Relaxed structures: Fm-3m SrCl2(111) on Fm-3m PbS(100)

5 cells of SrCl2(111) on 6 of PbS(100), with [1-21] along [011]; the film is strained by +2.5% and −1.4% in the plane and −0.4% along its normal. The learned potential PET-MAD placed the film on the substrate, for up to three pairs of terminations. DFT then relaxed up to 6 Å on each side of the interface, with the rest of the substrate held and the rest of the film rigid, and the same atoms of each slab alone.

The interface (50 Cl, 48 Pb, 48 S and 25 Sr atoms), relaxed in r2SCAN+rVV10:
171
Lattice="-8.4066 0 0 -4.2033 -12.6099 0 0 0 56" pbc="T T F"
Pb -10.504 -10.506 7.126
Pb -6.301 -10.506 7.126
Pb -10.504 -6.303 7.126
Pb -6.301 -6.303 7.126
Pb -6.3 -2.099 7.126
Pb -2.097 -2.099 7.126
S -12.604 -12.602 7.172
S -8.401 -12.602 7.172
S -8.4 -8.399 7.172
S -4.197 -8.399 7.172
S -8.4 -4.196 7.172
S -4.197 -4.196 7.172
S -10.503 -10.511 9.903
S -6.3 -10.511 9.903
Pb -8.404 -8.409 9.947
Pb -4.201 -8.409 9.947
S -10.503 -6.308 9.903
S -6.3 -6.308 9.903
Pb -8.404 -4.206 9.947
Pb -4.201 -4.206 9.947
S -6.3 -2.105 9.903
S -2.096 -2.105 9.903
Pb -8.404 -0.003 9.947
Pb -4.201 -0.003 9.947
Pb -10.508 -10.508 13.056
Pb -6.305 -10.508 13.056
S -8.407 -8.407 13.056
S -4.203 -8.407 13.056
Pb -6.305 -6.305 13.056
Pb -2.102 -6.305 13.056
S -8.407 -4.203 13.056
S -4.203 -4.203 13.056
Pb -6.305 -2.102 13.056
Pb -2.102 -2.102 13.056
S -4.203 0 13.056
S 0 0 13.056
S -10.508 -10.508 16.028
S -6.305 -10.508 16.028
Pb -8.407 -8.407 16.028
Pb -4.203 -8.407 16.028
S -6.305 -6.305 16.028
S -2.102 -6.305 16.028
Pb -8.407 -4.203 16.028
Pb -4.203 -4.203 16.028
S -6.305 -2.102 16.028
S -2.102 -2.102 16.028
Pb -4.203 0 16.028
Pb 0 0 16.028
Pb -10.508 -10.508 19
Pb -6.305 -10.508 19
S -8.407 -8.407 19
S -4.203 -8.407 19
Pb -6.305 -6.305 19
Pb -2.102 -6.305 19
S -8.407 -4.203 19
S -4.203 -4.203 19
Pb -6.305 -2.102 19
Pb -2.102 -2.102 19
S -4.203 0 19
S 0 0 19
S -10.508 -10.508 21.973
S -6.305 -10.508 21.973
Pb -8.407 -8.407 21.973
Pb -4.203 -8.407 21.973
S -6.305 -6.305 21.973
S -2.102 -6.305 21.973
Pb -8.407 -4.203 21.973
Pb -4.203 -4.203 21.973
S -6.305 -2.102 21.973
S -2.102 -2.102 21.973
Pb -4.203 0 21.973
Pb 0 0 21.973
Pb -10.514 -10.514 25.037
S -8.406 -8.403 24.983
Pb -6.314 -6.299 25.046
Pb -2.111 -6.315 25.044
S -4.205 -4.21 24.994
Pb -6.31 -2.101 25.037
S -4.196 -0.002 24.951
Pb -6.325 -10.507 25.052
S -4.222 -8.418 25.102
S -8.422 -4.195 25.082
Pb -2.121 -2.111 25.051
S -0.029 -0.001 25.164
S -10.481 -10.519 27.823
Pb -8.432 -8.364 27.818
Pb -4.228 -4.264 27.825
S -6.281 -2.088 27.826
Pb -4.232 -0.009 27.794
Pb -4.233 -8.467 27.895
S -10.499 -6.322 27.87
S -6.299 -6.288 27.883
Pb -8.436 -4.151 27.882
S -2.116 -2.115 27.948
Pb -0.033 -0.003 27.93
S -6.323 -10.498 27.958
Cl -3.908 -10.133 30.832
Cl -8.15 -7.671 30.823
Cl -3.94 -5.071 30.825
Cl -8.115 -2.62 30.831
Cl -3.965 -0.064 30.821
Sr -6.71 -10.169 31.716
Sr -2.508 -2.572 31.728
Sr -10.926 -7.621 31.82
Sr -6.721 -5.128 31.807
Sr -6.728 -0.069 31.853
Cl -1.14 -0.068 32.737
Cl -9.53 -10.163 32.781
Cl -5.34 -7.623 32.753
Cl -9.542 -5.124 32.758
Cl -5.33 -2.58 32.779
Cl -6.649 -10.156 34.731
Cl -2.447 -2.588 34.735
Cl -10.866 -7.633 34.767
Cl -6.661 -5.112 34.762
Cl -6.669 -0.068 34.781
Sr -9.467 -10.155 35.751
Sr -5.264 -7.633 35.751
Sr -9.467 -5.111 35.751
Sr -5.264 -2.589 35.751
Sr -1.06 -0.067 35.751
Cl -3.879 -10.156 36.748
Cl -8.082 -7.634 36.748
Cl -3.879 -5.112 36.748
Cl -8.082 -2.59 36.748
Cl -3.879 -0.068 36.748
Cl -9.451 -10.156 38.757
Cl -5.248 -7.634 38.757
Cl -9.451 -5.112 38.757
Cl -5.248 -2.59 38.757
Cl -1.045 -0.068 38.757
Sr -3.863 -10.155 39.754
Sr -8.066 -7.633 39.754
Sr -3.863 -5.111 39.754
Sr -8.066 -2.589 39.754
Sr -3.863 -0.067 39.754
Cl -6.681 -10.156 40.751
Cl -10.884 -7.634 40.751
Cl -6.681 -5.112 40.751
Cl -2.478 -2.59 40.751
Cl -6.681 -0.068 40.751
Cl -3.847 -10.156 42.759
Cl -8.05 -7.634 42.759
Cl -3.847 -5.112 42.759
Cl -8.05 -2.59 42.759
Cl -3.847 -0.068 42.759
Sr -6.665 -10.155 43.757
Sr -10.868 -7.633 43.757
Sr -6.665 -5.111 43.757
Sr -2.461 -2.589 43.757
Sr -6.665 -0.067 43.757
Cl -9.475 -10.157 44.746
Cl -5.272 -7.635 44.746
Cl -9.475 -5.113 44.746
Cl -5.272 -2.591 44.746
Cl -1.069 -0.069 44.746
Cl -6.599 -10.155 46.743
Cl -10.802 -7.633 46.743
Cl -6.599 -5.111 46.743
Cl -2.396 -2.589 46.743
Cl -6.599 -0.067 46.743
Sr -9.415 -10.158 47.73
Sr -5.211 -7.636 47.73
Sr -9.415 -5.114 47.73
Sr -5.211 -2.592 47.73
Sr -1.008 -0.07 47.73
Cl -3.797 -10.152 48.82
Cl -8 -7.63 48.82
Cl -3.797 -5.108 48.82
Cl -8 -2.586 48.82
Cl -3.797 -0.064 48.82

The strained slab of Fm-3m SrCl2(111) alone (50 Cl and 25 Sr atoms), relaxed in r2SCAN+rVV10:
75
Lattice="-8.4066 0 0 -4.2033 -12.6099 0 0 0 32" pbc="T T F"
Cl -3.938 -10.158 6.934
Cl -8.141 -7.636 6.934
Cl -3.938 -5.114 6.934
Cl -8.141 -2.592 6.934
Cl -3.938 -0.07 6.934
Sr -6.733 -10.157 8.025
Sr -10.936 -7.635 8.025
Sr -6.733 -5.113 8.025
Sr -2.53 -2.591 8.025
Sr -6.733 -0.069 8.025
Cl -9.549 -10.157 9.01
Cl -5.346 -7.635 9.01
Cl -9.549 -5.113 9.01
Cl -5.346 -2.591 9.01
Cl -1.142 -0.069 9.01
Cl -6.668 -10.157 11.009
Cl -10.871 -7.635 11.009
Cl -6.668 -5.113 11.009
Cl -2.465 -2.591 11.009
Cl -6.668 -0.069 11.009
Sr -9.477 -10.156 11.998
Sr -5.274 -7.635 11.998
Sr -9.477 -5.113 11.998
Sr -5.274 -2.591 11.998
Sr -1.071 -0.069 11.998
Cl -3.889 -10.157 12.994
Cl -8.093 -7.635 12.994
Cl -3.889 -5.113 12.994
Cl -8.093 -2.591 12.994
Cl -3.889 -0.069 12.994
Cl -9.462 -10.157 15.003
Cl -5.258 -7.635 15.003
Cl -9.462 -5.113 15.003
Cl -5.258 -2.591 15.003
Cl -1.055 -0.069 15.003
Sr -3.873 -10.156 16
Sr -8.076 -7.635 16
Sr -3.873 -5.113 16
Sr -8.076 -2.591 16
Sr -3.873 -0.069 16
Cl -6.692 -10.157 16.997
Cl -10.895 -7.635 16.997
Cl -6.692 -5.113 16.997
Cl -2.488 -2.591 16.997
Cl -6.692 -0.069 16.997
Cl -3.857 -10.157 19.006
Cl -8.06 -7.635 19.006
Cl -3.857 -5.113 19.006
Cl -8.06 -2.591 19.006
Cl -3.857 -0.069 19.006
Sr -6.675 -10.156 20.003
Sr -10.879 -7.635 20.003
Sr -6.675 -5.113 20.003
Sr -2.472 -2.591 20.003
Sr -6.675 -0.069 20.003
Cl -9.486 -10.158 20.992
Cl -5.282 -7.636 20.992
Cl -9.486 -5.114 20.992
Cl -5.282 -2.592 20.992
Cl -1.079 -0.07 20.992
Cl -6.609 -10.156 22.989
Cl -10.813 -7.635 22.989
Cl -6.609 -5.112 22.989
Cl -2.406 -2.591 22.989
Cl -6.609 -0.069 22.989
Sr -9.425 -10.159 23.976
Sr -5.222 -7.637 23.976
Sr -9.425 -5.115 23.976
Sr -5.222 -2.593 23.976
Sr -1.018 -0.071 23.976
Cl -3.808 -10.153 25.066
Cl -8.011 -7.631 25.066
Cl -3.808 -5.109 25.066
Cl -8.011 -2.587 25.066
Cl -3.808 -0.065 25.066
